Relaxed structures from a DFT study of these cases:
- a 2-atom Mg cluster on bare α-Al2O3(0001)
- a single Mg adatom on bare α-Al2O3(0001)
- a 3-atom Mg cluster on bare α-Al2O3(0001)
- a 4-atom Mg cluster on bare α-Al2O3(0001)
- a 5-atom Mg cluster on bare α-Al2O3(0001)
- a 6-atom Mg cluster on bare α-Al2O3(0001)

They can include metastable forms and reference structures, such as a clean host or a free molecule. Learned potentials proposed many of the starting structures, and made any amorphous part.

A slab (Al56MgO84), relaxed in r2SCAN+rVV10 with the first 35 atoms held:
141
Lattice="12.5758 0 0 -6.2879 10.891 0 0 0 25.3" pbc="T T F"
Al 0.001 0 2
Al 8.085 1.556 2
Al 3.594 3.112 2
Al -0.897 4.668 2
Al 7.187 6.224 2
Al 2.696 7.78 2
Al -1.796 9.336 2
O 11.002 0.59 2.137
O 1.299 1.069 2.137
O 3.871 1.453 2.137
O 6.511 2.146 2.137
O 9.383 2.625 2.137
O -0.621 3.009 2.137
O 2.019 3.702 2.137
O 4.892 4.181 2.137
O 7.464 4.565 2.137
O -2.472 5.258 2.137
O 0.401 5.737 2.137
O 2.972 6.121 2.137
O 5.612 6.814 2.137
O -4.091 7.293 2.137
O -1.519 7.677 2.137
O 1.121 8.369 2.137
O 3.994 8.848 2.137
O 6.565 9.233 2.137
O -3.37 9.925 2.137
O -0.498 10.404 2.137
O 2.074 10.789 2.137
Al 5.39 1.038 3.002
Al 0.899 2.593 3.002
Al 8.984 4.149 3.002
Al 4.492 5.705 3.002
Al 0.001 7.261 3.002
Al -4.49 8.817 3.002
Al 3.594 10.373 3.002
Al 2.697 0.517 3.285
Al 10.785 2.071 3.281
Al 6.283 3.629 3.276
Al 1.797 5.187 3.282
Al -2.689 6.747 3.284
Al 5.39 8.303 3.284
Al 0.895 9.852 3.282
O 4.273 0.058 4.277
O 6.787 0.551 4.265
O 9.593 0.955 4.294
O -0.214 1.621 4.28
O 2.295 2.116 4.272
O 5.104 2.494 4.271
O 7.882 3.175 4.278
O 10.387 3.677 4.286
O 0.618 4.044 4.276
O 3.384 4.733 4.275
O 5.907 5.235 4.294
O 8.692 5.601 4.286
O -1.122 6.27 4.295
O 1.402 6.782 4.284
O 4.21 7.158 4.289
O 6.962 7.846 4.289
O -3.095 8.336 4.283
O -0.29 8.697 4.275
O 2.482 9.407 4.28
O 4.992 9.905 4.284
O -4.78 10.266 4.284
Al 0.004 0.007 5.182
Al 8.058 1.535 5.165
Al 3.588 3.103 5.162
Al -0.871 4.652 5.191
Al 7.19 6.25 5.191
Al 2.689 7.791 5.177
Al -1.794 9.327 5.185
Al 8.992 4.153 5.5
Al 5.373 1.012 5.612
Al 0.912 2.585 5.595
Al 4.483 5.714 5.571
Al -0.007 7.263 5.596
Al -4.486 8.83 5.598
Al 3.6 10.385 5.596
O 3.869 1.68 6.447
O 6.712 2.03 6.406
O 4.72 4.099 6.45
O -0.683 10.276 6.441
O 8.376 0.134 6.464
O 11.182 0.495 6.484
O 1.124 0.969 6.482
O -0.597 3.219 6.47
O 2.206 3.596 6.464
O 7.502 4.744 6.508
O -2.362 5.111 6.537
O 0.206 5.631 6.478
O 2.987 6.329 6.478
O 5.781 6.663 6.535
O 8.284 7.199 6.475
O -1.521 7.873 6.48
O 1.298 8.264 6.472
O 3.813 8.759 6.471
O 6.569 9.44 6.482
O -3.192 9.818 6.483
O 9.193 2.638 6.575
Al 6.269 3.569 7.318
Al 2.739 0.524 7.505
Al 10.813 2.071 7.522
Al 1.809 5.178 7.472
Al -2.693 6.771 7.515
Al 5.388 8.32 7.491
Al 0.869 9.88 7.489
Al 3.614 3.083 7.746
Al 0.021 0.005 7.762
Al 8.045 1.525 7.787
Al -0.864 4.661 7.798
Al 7.191 6.231 7.808
Al 2.684 7.802 7.751
Al -1.782 9.378 7.779
Al 9.035 4.134 8.168
O 5.174 2.662 8.532
O 4.142 0.016 8.611
O 6.887 0.46 8.567
O 9.593 1.14 8.623
O -0.373 1.52 8.645
O 2.491 2.01 8.63
O 7.671 3.122 8.6
O -1.993 3.552 8.611
O 0.657 4.245 8.635
O 3.22 4.623 8.598
O 8.714 5.776 8.587
O -1.28 6.198 8.623
O 1.584 6.67 8.615
O 4.209 7.392 8.623
O 6.79 7.758 8.649
O -2.911 8.246 8.636
O -0.272 8.914 8.628
O 2.292 9.323 8.615
O 5.168 9.801 8.627
O -4.754 10.479 8.634
O 6.06 5.077 8.725
Al 4.477 5.734 8.708
Al 0.921 2.589 8.829
Al 0.012 7.264 8.804
Al -4.483 8.827 8.82
Al 3.591 10.381 8.817
Al 5.393 1.023 9.324
Mg 6.318 3.416 10.093

A slab (Al56MgO84), relaxed in r2SCAN+rVV10 with the first 35 atoms held:
141
Lattice="12.5758 0 0 -6.2879 10.891 0 0 0 25.3" pbc="T T F"
Al 0.001 0 2
Al 8.085 1.556 2
Al 3.594 3.112 2
Al -0.897 4.668 2
Al 7.187 6.224 2
Al 2.696 7.78 2
Al -1.796 9.336 2
O 11.002 0.59 2.137
O 1.299 1.069 2.137
O 3.871 1.453 2.137
O 6.511 2.146 2.137
O 9.383 2.625 2.137
O -0.621 3.009 2.137
O 2.019 3.702 2.137
O 4.892 4.181 2.137
O 7.464 4.565 2.137
O -2.472 5.258 2.137
O 0.401 5.737 2.137
O 2.972 6.121 2.137
O 5.612 6.814 2.137
O -4.091 7.293 2.137
O -1.519 7.677 2.137
O 1.121 8.369 2.137
O 3.994 8.848 2.137
O 6.565 9.233 2.137
O -3.37 9.925 2.137
O -0.498 10.404 2.137
O 2.074 10.789 2.137
Al 5.39 1.038 3.002
Al 0.899 2.593 3.002
Al 8.984 4.149 3.002
Al 4.492 5.705 3.002
Al 0.001 7.261 3.002
Al -4.49 8.817 3.002
Al 3.594 10.373 3.002
Al 2.7 0.515 3.285
Al 10.773 2.076 3.279
Al 6.291 3.632 3.286
Al 1.802 5.191 3.286
Al -2.695 6.745 3.287
Al 5.387 8.294 3.286
Al 0.9 9.853 3.287
O 4.277 0.062 4.282
O 6.79 0.56 4.275
O 9.598 0.93 4.27
O -0.202 1.613 4.282
O 2.303 2.12 4.289
O 5.107 2.488 4.278
O 7.873 3.177 4.272
O 10.4 3.675 4.286
O 0.607 4.046 4.281
O 3.367 4.714 4.296
O 5.887 5.229 4.279
O 8.699 5.606 4.284
O -1.116 6.295 4.277
O 1.401 6.783 4.282
O 4.199 7.147 4.276
O 6.973 7.849 4.286
O -3.091 8.351 4.286
O -0.288 8.714 4.285
O 2.478 9.393 4.281
O 4.991 9.885 4.272
O -4.781 10.29 4.301
Al 8.086 1.553 5.158
Al 3.62 3.098 5.195
Al -0.9 4.701 5.178
Al 7.179 6.226 5.18
Al 2.697 7.772 5.183
Al -1.793 9.341 5.185
Al 6.261 10.869 5.169
Al 0.907 2.6 5.499
Al 5.403 1.033 5.595
Al 8.975 4.163 5.602
Al 4.487 5.705 5.596
Al 0.005 7.274 5.596
Al -4.484 8.821 5.599
Al 3.576 10.351 5.607
O 11.198 0.476 6.427
O 9.206 2.518 6.425
O 8.366 0.118 6.461
O 3.896 1.662 6.476
O 6.696 2.04 6.469
O -0.578 3.184 6.494
O 2.131 3.554 6.536
O 4.695 4.079 6.484
O 7.46 4.786 6.457
O -2.277 5.128 6.486
O 0.207 5.649 6.472
O 2.975 6.321 6.485
O 5.783 6.707 6.48
O 8.306 7.198 6.485
O -1.511 7.884 6.488
O 1.301 8.263 6.485
O 3.812 8.73 6.457
O 6.581 9.47 6.48
O -3.195 9.826 6.493
O -0.674 10.308 6.485
O 1.104 1.085 6.589
Al 10.752 2.046 7.307
Al 2.733 0.516 7.529
Al 6.318 3.633 7.475
Al 1.79 5.21 7.511
Al -2.698 6.731 7.493
Al 5.374 8.307 7.485
Al 0.928 9.863 7.49
Al 8.1 1.558 7.739
Al 3.632 3.106 7.802
Al -0.911 4.677 7.78
Al 7.197 6.217 7.76
Al 2.705 7.805 7.769
Al -1.781 9.329 7.766
Al 6.256 10.874 7.792
Al 0.947 2.578 8.169
O 6.994 0.459 8.63
O 9.66 1.119 8.565
O -0.421 1.572 8.624
O 2.497 1.998 8.616
O 5.154 2.689 8.636
O 7.729 3.093 8.581
O 10.524 3.524 8.632
O 0.614 4.22 8.578
O 3.207 4.644 8.622
O 6.073 5.113 8.625
O 8.714 5.779 8.622
O -1.295 6.192 8.647
O 1.578 6.687 8.636
O 4.217 7.365 8.633
O 6.789 7.752 8.618
O -2.915 8.227 8.631
O -0.262 8.921 8.633
O 2.327 9.333 8.62
O 5.115 9.795 8.605
O -4.778 10.471 8.63
O -2.164 10.851 8.647
Al 5.419 1.033 8.823
Al 4.502 5.71 8.792
Al 0.003 7.265 8.808
Al -4.489 8.815 8.801
Al 8.959 4.157 9.101
Al 3.584 10.363 9.17
Mg 10.779 2.047 10.07

A slab (Al56MgO84), relaxed in r2SCAN+rVV10 with the first 35 atoms held:
141
Lattice="12.5758 0 0 -6.2879 10.891 0 0 0 25.3" pbc="T T F"
Al 0.001 0 2
Al 8.085 1.556 2
Al 3.594 3.112 2
Al -0.897 4.668 2
Al 7.187 6.224 2
Al 2.696 7.78 2
Al -1.796 9.336 2
O 11.002 0.59 2.137
O 1.299 1.069 2.137
O 3.871 1.453 2.137
O 6.511 2.146 2.137
O 9.383 2.625 2.137
O -0.621 3.009 2.137
O 2.019 3.702 2.137
O 4.892 4.181 2.137
O 7.464 4.565 2.137
O -2.472 5.258 2.137
O 0.401 5.737 2.137
O 2.972 6.121 2.137
O 5.612 6.814 2.137
O -4.091 7.293 2.137
O -1.519 7.677 2.137
O 1.121 8.369 2.137
O 3.994 8.848 2.137
O 6.565 9.233 2.137
O -3.37 9.925 2.137
O -0.498 10.404 2.137
O 2.074 10.789 2.137
Al 5.39 1.038 3.002
Al 0.899 2.593 3.002
Al 8.984 4.149 3.002
Al 4.492 5.705 3.002
Al 0.001 7.261 3.002
Al -4.49 8.817 3.002
Al 3.594 10.373 3.002
Al 2.697 0.521 3.288
Al 10.787 2.073 3.278
Al 6.282 3.634 3.285
Al 1.801 5.183 3.286
Al -2.693 6.748 3.284
Al 5.392 8.295 3.284
Al 0.892 9.851 3.286
O 4.286 0.06 4.283
O 6.806 0.549 4.297
O 9.578 0.941 4.294
O -0.224 1.609 4.278
O 2.305 2.114 4.279
O 5.112 2.486 4.282
O 7.871 3.176 4.281
O 10.378 3.682 4.278
O 0.619 4.042 4.266
O 3.393 4.737 4.275
O 5.909 5.234 4.293
O 8.69 5.603 4.287
O -1.132 6.272 4.296
O 1.391 6.778 4.279
O 4.201 7.17 4.295
O 6.969 7.848 4.274
O -3.089 8.339 4.28
O -0.294 8.706 4.281
O 2.479 9.398 4.29
O 4.991 9.902 4.275
O -4.771 10.266 4.271
Al 8.066 1.568 5.195
Al 3.602 3.117 5.186
Al -0.868 4.652 5.171
Al 7.185 6.256 5.192
Al 2.671 7.763 5.191
Al -1.8 9.332 5.185
Al -6.265 10.883 5.174
Al 8.975 4.161 5.509
Al 3.595 10.363 5.516
Al 5.381 1.028 5.603
Al 0.926 2.59 5.62
Al 4.494 5.704 5.602
Al -0.018 7.253 5.601
Al -4.484 8.829 5.599
O -0.628 3.233 6.411
O 2.223 3.607 6.439
O 11.128 0.467 6.476
O 1.096 0.952 6.454
O 3.878 1.659 6.481
O 6.703 2.007 6.476
O 9.202 2.571 6.492
O 4.723 4.083 6.478
O 7.525 4.741 6.531
O 0.186 5.626 6.469
O 2.976 6.34 6.478
O 5.8 6.705 6.482
O 8.293 7.207 6.472
O -1.529 7.877 6.485
O 1.284 8.247 6.471
O 3.805 8.812 6.522
O 6.574 9.447 6.462
O -3.192 9.824 6.482
O -0.674 10.297 6.488
O 8.453 0.087 6.578
O -2.387 5.085 6.58
Al 10.831 2.094 7.341
Al 2.674 0.552 7.507
Al 6.262 3.622 7.511
Al 1.786 5.143 7.494
Al -2.707 6.769 7.522
Al 5.407 8.314 7.5
Al 0.869 9.821 7.521
Al 0.026 0.028 7.774
Al 8.069 1.564 7.822
Al 3.55 3.101 7.777
Al -0.849 4.64 7.796
Al 7.177 6.254 7.797
Al 2.671 7.749 7.786
Al -1.814 9.347 7.765
Al 8.979 4.202 8.208
Al 3.563 10.349 8.27
O 6.945 0.448 8.647
O -0.392 1.592 8.553
O 2.411 2.019 8.603
O 5.096 2.691 8.632
O 7.705 3.11 8.592
O 10.534 3.519 8.615
O 0.652 4.176 8.574
O 3.198 4.641 8.626
O 6.054 5.126 8.624
O 8.7 5.836 8.617
O -1.294 6.175 8.628
O 1.55 6.646 8.631
O 4.215 7.359 8.614
O 6.784 7.776 8.647
O -2.925 8.248 8.648
O -0.304 8.898 8.642
O 2.272 9.288 8.609
O 5.156 9.815 8.577
O -4.769 10.481 8.641
O -2.204 10.866 8.637
O 9.652 1.145 8.653
Al 5.372 1.041 8.842
Al 4.486 5.707 8.826
Al -0.012 7.246 8.85
Al -4.494 8.833 8.858
Al 0.922 2.604 9.337
Mg 10.893 2.088 10.095

A slab (Al56MgO84), relaxed in r2SCAN+rVV10 with the first 35 atoms held:
141
Lattice="12.5758 0 0 -6.2879 10.891 0 0 0 25.3" pbc="T T F"
Al 0.001 0 2
Al 8.085 1.556 2
Al 3.594 3.112 2
Al -0.897 4.668 2
Al 7.187 6.224 2
Al 2.696 7.78 2
Al -1.796 9.336 2
O 11.002 0.59 2.137
O 1.299 1.069 2.137
O 3.871 1.453 2.137
O 6.511 2.146 2.137
O 9.383 2.625 2.137
O -0.621 3.009 2.137
O 2.019 3.702 2.137
O 4.892 4.181 2.137
O 7.464 4.565 2.137
O -2.472 5.258 2.137
O 0.401 5.737 2.137
O 2.972 6.121 2.137
O 5.612 6.814 2.137
O -4.091 7.293 2.137
O -1.519 7.677 2.137
O 1.121 8.369 2.137
O 3.994 8.848 2.137
O 6.565 9.233 2.137
O -3.37 9.925 2.137
O -0.498 10.404 2.137
O 2.074 10.789 2.137
Al 5.39 1.038 3.002
Al 0.899 2.593 3.002
Al 8.984 4.149 3.002
Al 4.492 5.705 3.002
Al 0.001 7.261 3.002
Al -4.49 8.817 3.002
Al 3.594 10.373 3.002
Al 2.697 0.518 3.286
Al 10.785 2.071 3.283
Al 6.282 3.632 3.278
Al 1.8 5.187 3.285
Al -2.689 6.747 3.284
Al 5.389 8.3 3.286
Al 0.896 9.85 3.285
O 4.274 0.058 4.281
O 6.787 0.55 4.273
O 9.592 0.956 4.301
O -0.215 1.619 4.282
O 2.299 2.115 4.276
O 5.107 2.485 4.27
O 7.882 3.169 4.282
O 10.387 3.676 4.29
O 0.616 4.043 4.279
O 3.381 4.732 4.272
O 5.909 5.23 4.285
O 8.691 5.602 4.281
O -1.125 6.269 4.297
O 1.394 6.785 4.278
O 4.207 7.161 4.283
O 6.97 7.853 4.276
O -3.091 8.339 4.281
O -0.292 8.702 4.276
O 2.481 9.406 4.286
O 4.993 9.906 4.286
O -4.779 10.271 4.285
Al 0.004 0.005 5.185
Al 8.058 1.534 5.17
Al 3.593 3.108 5.159
Al -0.87 4.654 5.195
Al 7.183 6.258 5.175
Al 2.688 7.781 5.18
Al -1.793 9.328 5.183
Al 8.992 4.156 5.497
Al 5.372 1.015 5.608
Al 0.911 2.589 5.594
Al 4.482 5.719 5.606
Al -0.004 7.26 5.595
Al -4.487 8.83 5.595
Al 3.601 10.377 5.598
O 6.705 2.035 6.431
O 4.712 4.069 6.422
O 8.378 0.136 6.478
O 11.177 0.491 6.494
O 1.123 0.974 6.487
O 3.877 1.675 6.465
O -0.596 3.217 6.477
O 2.204 3.594 6.47
O 7.512 4.736 6.495
O -2.362 5.109 6.538
O 0.204 5.634 6.486
O 2.965 6.343 6.451
O 5.811 6.686 6.477
O 8.293 7.204 6.471
O -1.517 7.875 6.485
O 1.29 8.263 6.48
O 3.815 8.756 6.484
O 6.574 9.44 6.488
O -3.191 9.819 6.485
O -0.68 10.284 6.455
O 9.186 2.642 6.593
Al 6.254 3.607 7.297
Al 2.728 0.529 7.493
Al 10.818 2.071 7.532
Al 1.835 5.19 7.48
Al -2.703 6.765 7.513
Al 5.383 8.281 7.497
Al 0.883 9.861 7.485
Al 3.609 3.121 7.742
Al 8.053 1.538 7.792
Al -0.858 4.662 7.803
Al 7.168 6.233 7.777
Al 2.71 7.768 7.762
Al -1.786 9.361 7.769
Al -6.271 10.883 7.766
Al 9.031 4.136 8.158
O 6.914 0.457 8.601
O 9.594 1.134 8.633
O -0.368 1.515 8.649
O 2.506 2.016 8.634
O 5.166 2.673 8.585
O 7.666 3.127 8.638
O -1.997 3.555 8.616
O 0.664 4.246 8.638
O 3.248 4.657 8.575
O 6.023 5.081 8.609
O 8.694 5.774 8.58
O -1.286 6.199 8.624
O 1.582 6.669 8.627
O 4.225 7.327 8.614
O 6.789 7.747 8.648
O -2.914 8.242 8.637
O -0.275 8.922 8.634
O 2.297 9.306 8.616
O 5.172 9.781 8.633
O -4.752 10.479 8.635
O -2.164 10.887 8.618
Al 0.928 2.588 8.812
Al 0.01 7.266 8.783
Al -4.489 8.822 8.799
Al 3.596 10.368 8.792
Al 5.385 1.013 9.184
Al 4.465 5.719 9.175
Mg 6.265 3.628 10.007

A slab (Al56MgO84), relaxed in PBEsol with the first 35 atoms held:
141
Lattice="12.5758 0 0 -6.2879 10.891 0 0 0 25.3" pbc="T T F"
Al 0.001 0 2
Al 8.085 1.556 2
Al 3.594 3.112 2
Al -0.897 4.668 2
Al 7.187 6.224 2
Al 2.696 7.78 2
Al -1.796 9.336 2
O 11.002 0.59 2.137
O 1.299 1.069 2.137
O 3.871 1.453 2.137
O 6.511 2.146 2.137
O 9.383 2.625 2.137
O -0.621 3.009 2.137
O 2.019 3.702 2.137
O 4.892 4.181 2.137
O 7.464 4.565 2.137
O -2.472 5.258 2.137
O 0.401 5.737 2.137
O 2.972 6.121 2.137
O 5.612 6.814 2.137
O -4.091 7.293 2.137
O -1.519 7.677 2.137
O 1.121 8.369 2.137
O 3.994 8.848 2.137
O 6.565 9.233 2.137
O -3.37 9.925 2.137
O -0.498 10.404 2.137
O 2.074 10.789 2.137
Al 5.39 1.038 3.002
Al 0.899 2.593 3.002
Al 8.984 4.149 3.002
Al 4.492 5.705 3.002
Al 0.001 7.261 3.002
Al -4.49 8.817 3.002
Al 3.594 10.373 3.002
Al 2.697 0.518 3.298
Al 10.784 2.071 3.295
Al 6.282 3.632 3.29
Al 1.799 5.187 3.297
Al -2.689 6.747 3.295
Al 5.389 8.3 3.298
Al 0.896 9.85 3.296
O 4.272 0.059 4.291
O 6.787 0.548 4.282
O 9.594 0.955 4.311
O -0.217 1.62 4.292
O 2.297 2.114 4.285
O 5.109 2.485 4.279
O 7.881 3.17 4.289
O 10.387 3.673 4.298
O 0.617 4.044 4.289
O 3.38 4.733 4.281
O 5.909 5.229 4.295
O 8.693 5.603 4.289
O -1.126 6.271 4.307
O 1.393 6.783 4.287
O 4.21 7.162 4.293
O 6.97 7.855 4.285
O -3.09 8.338 4.291
O -0.29 8.702 4.285
O 2.48 9.406 4.296
O 4.992 9.904 4.296
O -4.777 10.272 4.295
Al 0.004 0.005 5.198
Al 8.058 1.535 5.183
Al 3.595 3.108 5.172
Al -0.872 4.655 5.209
Al 7.183 6.258 5.189
Al 2.688 7.779 5.192
Al -1.792 9.329 5.196
Al 8.99 4.156 5.507
Al 5.373 1.017 5.623
Al 0.911 2.59 5.607
Al 4.483 5.718 5.62
Al -0.004 7.26 5.607
Al -4.486 8.831 5.607
Al 3.6 10.376 5.611
O 6.707 2.033 6.449
O 4.713 4.068 6.441
O 8.377 0.132 6.498
O 11.175 0.49 6.513
O 1.123 0.976 6.507
O 3.875 1.675 6.483
O -0.597 3.216 6.497
O 2.201 3.595 6.491
O 7.513 4.737 6.513
O 0.204 5.636 6.506
O 2.964 6.343 6.469
O 5.812 6.686 6.496
O 8.295 7.207 6.492
O -1.515 7.874 6.506
O 1.288 8.261 6.501
O 3.816 8.756 6.504
O 6.576 9.438 6.508
O -3.192 9.819 6.506
O -0.68 10.284 6.474
O 9.187 2.64 6.607
O -2.364 5.109 6.555
Al 6.258 3.607 7.333
Al 2.728 0.531 7.518
Al 1.833 5.19 7.505
Al -2.703 6.765 7.541
Al 5.385 8.28 7.521
Al 0.882 9.862 7.51
Al 10.814 2.073 7.558
Al 8.05 1.541 7.818
Al 3.612 3.12 7.767
Al -0.862 4.661 7.831
Al 7.17 6.233 7.803
Al 2.71 7.766 7.786
Al -1.785 9.361 7.793
Al -6.273 10.884 7.791
Al 9.03 4.139 8.164
O 6.92 0.453 8.639
O 5.167 2.678 8.617
O -1.999 3.552 8.649
O 3.239 4.653 8.611
O 6.03 5.077 8.643
O 8.696 5.778 8.614
O 4.227 7.334 8.649
O 2.288 9.301 8.649
O 9.593 1.145 8.665
O -0.379 1.512 8.683
O 2.515 2.011 8.67
O 7.662 3.129 8.663
O 0.663 4.255 8.673
O -1.296 6.195 8.659
O 1.591 6.662 8.662
O 6.781 7.742 8.684
O -2.906 8.237 8.672
O -0.274 8.932 8.67
O 5.18 9.774 8.666
O -4.751 10.491 8.668
O -2.171 10.884 8.653
Al 0.928 2.587 8.8
Al 0.01 7.266 8.767
Al -4.489 8.823 8.785
Al 3.596 10.368 8.777
Al 5.384 1.014 9.215
Al 4.465 5.716 9.196
Mg 6.278 3.629 10.07

A slab (Al56MgO84), relaxed in rev-vdW-DF2 with the first 35 atoms held:
141
Lattice="12.5758 0 0 -6.2879 10.891 0 0 0 25.3" pbc="T T F"
Al 0.001 0 2
Al 8.085 1.556 2
Al 3.594 3.112 2
Al -0.897 4.668 2
Al 7.187 6.224 2
Al 2.696 7.78 2
Al -1.796 9.336 2
O 11.002 0.59 2.137
O 1.299 1.069 2.137
O 3.871 1.453 2.137
O 6.511 2.146 2.137
O 9.383 2.625 2.137
O -0.621 3.009 2.137
O 2.019 3.702 2.137
O 4.892 4.181 2.137
O 7.464 4.565 2.137
O -2.472 5.258 2.137
O 0.401 5.737 2.137
O 2.972 6.121 2.137
O 5.612 6.814 2.137
O -4.091 7.293 2.137
O -1.519 7.677 2.137
O 1.121 8.369 2.137
O 3.994 8.848 2.137
O 6.565 9.233 2.137
O -3.37 9.925 2.137
O -0.498 10.404 2.137
O 2.074 10.789 2.137
Al 5.39 1.038 3.002
Al 0.899 2.593 3.002
Al 8.984 4.149 3.002
Al 4.492 5.705 3.002
Al 0.001 7.261 3.002
Al -4.49 8.817 3.002
Al 3.594 10.373 3.002
Al 2.696 0.518 3.305
Al 10.785 2.071 3.303
Al 6.282 3.632 3.298
Al 1.8 5.188 3.305
Al -2.69 6.747 3.303
Al 5.389 8.301 3.305
Al 0.896 9.85 3.303
O 4.272 0.059 4.3
O 6.787 0.549 4.291
O 9.595 0.957 4.321
O -0.217 1.62 4.301
O 2.3 2.113 4.295
O 5.108 2.487 4.29
O 7.879 3.17 4.302
O 10.388 3.672 4.31
O 0.618 4.044 4.297
O 3.38 4.734 4.291
O 5.909 5.228 4.305
O 8.694 5.603 4.301
O -1.126 6.271 4.317
O 1.395 6.783 4.297
O 4.209 7.162 4.302
O 6.967 7.853 4.295
O -3.091 8.336 4.3
O -0.29 8.704 4.294
O 2.479 9.407 4.303
O 4.993 9.904 4.304
O -4.778 10.272 4.303
Al 0.004 0.005 5.209
Al 8.058 1.534 5.195
Al 3.594 3.109 5.186
Al -0.871 4.654 5.22
Al 7.184 6.257 5.201
Al 2.688 7.782 5.203
Al -1.794 9.327 5.206
Al 8.992 4.155 5.531
Al 5.372 1.016 5.636
Al 0.912 2.588 5.627
Al 4.483 5.719 5.633
Al -0.003 7.26 5.628
Al -4.488 8.83 5.627
Al 3.601 10.377 5.63
O 8.376 0.133 6.515
O 11.178 0.495 6.529
O 1.127 0.971 6.524
O 3.876 1.673 6.505
O 6.704 2.035 6.47
O -0.598 3.215 6.514
O 2.204 3.596 6.508
O 4.715 4.07 6.462
O 7.507 4.737 6.534
O 0.208 5.633 6.523
O 2.964 6.341 6.489
O 5.809 6.688 6.517
O 8.295 7.202 6.508
O -1.52 7.875 6.521
O 1.292 8.266 6.518
O 3.817 8.755 6.519
O 6.57 9.437 6.525
O -3.192 9.82 6.521
O -0.677 10.284 6.492
O 9.19 2.636 6.63
O -2.36 5.114 6.575
Al 6.255 3.607 7.355
Al 2.726 0.528 7.536
Al 1.834 5.189 7.523
Al 5.383 8.284 7.538
Al 0.884 9.862 7.527
Al 10.818 2.07 7.572
Al -2.703 6.767 7.553
Al 8.052 1.536 7.839
Al 3.611 3.119 7.794
Al -0.856 4.662 7.847
Al 7.166 6.233 7.825
Al 2.709 7.771 7.806
Al -1.787 9.359 7.812
Al -6.272 10.883 7.811
Al 9.033 4.136 8.233
O 3.242 4.655 8.638
O 8.694 5.781 8.643
O 6.918 0.453 8.664
O 9.594 1.139 8.696
O -0.372 1.511 8.71
O 2.509 2.013 8.699
O 5.166 2.674 8.653
O 7.663 3.125 8.697
O -1.989 3.551 8.679
O 0.664 4.252 8.702
O 6.025 5.081 8.68
O -1.29 6.197 8.687
O 1.587 6.667 8.69
O 4.224 7.336 8.672
O 6.784 7.745 8.711
O -2.909 8.239 8.699
O -0.275 8.926 8.696
O 2.292 9.303 8.679
O 5.175 9.78 8.694
O -4.753 10.483 8.697
O -2.171 10.882 8.677
Al 0.927 2.588 8.896
Al 0.01 7.266 8.871
Al -4.489 8.821 8.885
Al 3.595 10.368 8.879
Al 4.46 5.724 9.233
Al 5.382 1.008 9.25
Mg 6.279 3.63 10.111
